Relaxed structures: P4/nmm PbBrF(001) on F-43m GaAs(110)

4 cells of PbBrF(001) on 3 of GaAs(110), with [110] along [001]; the film is strained by +1.5% and −4.3% in the plane and +2.9% along its normal. The learned potential PET-MAD placed the film on the substrate, for up to three pairs of terminations. DFT then relaxed up to 6 Å on each side of the interface, with the rest of the substrate held and the rest of the film rigid, and the same atoms of each slab alone.

The interface (36 As, 24 Br, 24 F, 36 Ga and 24 Pb atoms), relaxed in r2SCAN+rVV10:
144
Lattice="0 5.6497 0 -11.9848 0 0 0 0 60.48" pbc="T T F"
As -7.998 1.229 6.79
As -4.003 1.229 6.79
As -0.008 1.229 6.79
Ga -9.995 2.421 7.459
Ga -6 2.421 7.459
Ga -2.005 2.421 7.459
Ga -7.991 0.015 8.943
Ga -3.996 0.015 8.943
Ga -0.001 0.015 8.943
As -9.99 4.246 9.043
As -5.995 4.246 9.043
As -2 4.246 9.043
As -7.991 1.387 11.009
As -3.996 1.387 11.009
As -0.001 1.387 11.009
Ga -9.987 2.811 11.04
Ga -5.992 2.811 11.04
Ga -1.998 2.811 11.04
Ga -7.99 0 13.022
Ga -3.995 0 13.022
Ga 0 0 13.022
As -9.987 4.237 13.022
As -5.992 4.237 13.022
As -1.997 4.237 13.022
As -7.99 1.412 15.02
As -3.995 1.412 15.02
As 0 1.412 15.02
Ga -9.987 2.825 15.02
Ga -5.992 2.825 15.02
Ga -1.997 2.825 15.02
Ga -7.99 0 17.017
Ga -3.995 0 17.017
Ga 0 0 17.017
As -9.987 4.237 17.017
As -5.992 4.237 17.017
As -1.997 4.237 17.017
As -7.99 1.412 19.015
As -3.995 1.412 19.015
As 0 1.412 19.015
Ga -9.987 2.825 19.015
Ga -5.992 2.825 19.015
Ga -1.997 2.825 19.015
Ga -7.99 0 21.012
Ga -3.995 0 21.012
Ga 0 0 21.012
As -9.987 4.237 21.012
As -5.992 4.237 21.012
As -1.997 4.237 21.012
As -7.99 1.412 23.01
As -3.995 1.412 23.01
As 0 1.412 23.01
Ga -9.987 2.825 23.01
Ga -5.992 2.825 23.01
Ga -1.997 2.825 23.01
As -9.989 4.22 25.02
As -5.992 4.217 25.029
As -2 4.216 25.031
Ga -7.988 5.636 24.988
Ga -3.995 5.643 24.997
Ga -0.006 5.638 24.99
As -7.992 1.414 26.993
As -3.998 1.438 26.998
As -0.001 1.42 26.995
Ga -9.987 2.837 27.067
Ga -6.003 2.849 27.092
Ga -1.994 2.852 27.099
Ga -11.98 5.242 28.576
Ga -7.997 5.236 28.574
Ga -4.002 5.267 28.58
As -9.989 4.024 29.223
As -5.992 4.063 29.245
As -2.005 4.078 29.248
Br -7.279 2.329 32.507
Br -1.219 2.318 32.539
Br -4.231 5.216 32.502
Br -10.257 5.237 32.585
Pb -10.248 2.366 33.839
Pb -4.253 2.363 33.829
Pb -7.25 5.193 33.833
Pb -1.261 5.192 33.838
F -2.763 0.949 35.297
F -11.749 0.951 35.316
F -8.734 0.951 35.309
F -5.746 0.95 35.288
F -11.749 3.777 35.323
F -8.733 3.783 35.315
F -5.744 3.773 35.294
F -2.768 3.769 35.304
Pb -7.248 2.365 36.775
Pb -1.256 2.364 36.777
Pb -10.246 5.188 36.776
Pb -4.253 5.184 36.777
Br -10.245 2.363 38.027
Br -4.252 2.363 38.027
Br -7.248 5.188 38.027
Br -1.256 5.188 38.027
Br -7.249 2.364 40.344
Br -1.257 2.364 40.344
Br -10.245 5.189 40.344
Br -4.253 5.189 40.344
Pb -10.246 2.364 41.59
Pb -4.254 2.364 41.59
Pb -7.25 5.189 41.59
Pb -1.257 5.189 41.59
F -11.741 0.951 43.066
F -8.748 0.951 43.07
F -5.749 0.951 43.066
F -2.755 0.951 43.07
F -11.744 3.776 43.07
F -8.745 3.776 43.066
F -5.751 3.776 43.07
F -2.753 3.776 43.066
Pb -7.246 2.367 44.545
Pb -1.254 2.367 44.545
Pb -10.243 5.192 44.545
Pb -4.25 5.192 44.545
Br -10.245 2.363 45.792
Br -4.252 2.363 45.792
Br -7.248 5.188 45.792
Br -1.256 5.188 45.792
Br -7.249 2.364 48.109
Br -1.257 2.364 48.109
Br -10.245 5.189 48.109
Br -4.253 5.189 48.109
Pb -10.246 2.365 49.365
Pb -4.253 2.365 49.365
Pb -7.25 5.189 49.365
Pb -1.257 5.189 49.365
F -8.745 0.953 50.846
F -2.753 0.953 50.846
F -11.741 3.778 50.846
F -5.749 3.778 50.846
F -11.741 0.953 50.852
F -5.749 0.953 50.852
F -8.745 3.777 50.852
F -2.753 3.777 50.852
Pb -7.255 2.369 52.338
Pb -1.263 2.369 52.338
Pb -10.251 5.194 52.338
Pb -4.259 5.194 52.338
Br -10.238 2.363 53.666
Br -4.245 2.363 53.666
Br -7.242 5.188 53.666
Br -1.249 5.188 53.666

The strained slab of P4/nmm PbBrF(001) alone (24 Br, 24 F and 24 Pb atoms), relaxed in r2SCAN+rVV10:
72
Lattice="0 5.6497 0 -11.9848 0 0 0 0 34.56" pbc="T T F"
Br -7.246 2.365 6.722
Br -1.254 2.364 6.721
Br -10.242 5.189 6.721
Br -4.25 5.188 6.721
Pb -10.25 2.365 8.036
Pb -4.257 2.364 8.038
Pb -7.253 5.19 8.037
Pb -1.261 5.19 8.039
F -11.743 0.952 9.507
F -8.748 0.951 9.507
F -5.754 0.952 9.507
F -2.755 0.951 9.508
F -11.742 3.775 9.507
F -8.749 3.777 9.507
F -5.753 3.775 9.506
F -2.756 3.776 9.507
Pb -7.25 2.363 10.982
Pb -1.258 2.363 10.98
Pb -10.247 5.188 10.982
Pb -4.254 5.188 10.98
Br -10.247 2.362 12.239
Br -4.254 2.362 12.239
Br -7.25 5.187 12.239
Br -1.258 5.187 12.239
Br -7.251 2.363 14.556
Br -1.259 2.363 14.556
Br -10.247 5.188 14.556
Br -4.255 5.188 14.556
Pb -10.248 2.363 15.802
Pb -4.256 2.363 15.802
Pb -7.252 5.187 15.802
Pb -1.259 5.187 15.802
F -11.743 0.95 17.277
F -8.75 0.95 17.281
F -5.751 0.95 17.277
F -2.757 0.95 17.281
F -11.746 3.775 17.281
F -8.747 3.775 17.277
F -5.753 3.775 17.281
F -2.755 3.775 17.277
Pb -7.248 2.366 18.757
Pb -1.256 2.366 18.757
Pb -10.245 5.191 18.757
Pb -4.252 5.191 18.757
Br -10.247 2.362 20.004
Br -4.254 2.362 20.004
Br -7.25 5.187 20.004
Br -1.258 5.187 20.004
Br -7.251 2.363 22.321
Br -1.259 2.363 22.321
Br -10.247 5.188 22.321
Br -4.255 5.188 22.321
Pb -10.248 2.363 23.577
Pb -4.255 2.363 23.577
Pb -7.252 5.188 23.577
Pb -1.259 5.188 23.577
F -11.743 0.951 25.064
F -8.747 0.952 25.057
F -5.751 0.951 25.064
F -2.755 0.952 25.057
F -11.743 3.777 25.057
F -8.747 3.776 25.064
F -5.751 3.777 25.057
F -2.755 3.776 25.064
Pb -7.257 2.368 26.549
Pb -1.265 2.368 26.549
Pb -10.253 5.193 26.549
Pb -4.261 5.193 26.549
Br -10.24 2.362 27.878
Br -4.247 2.362 27.878
Br -7.244 5.187 27.878
Br -1.251 5.187 27.878
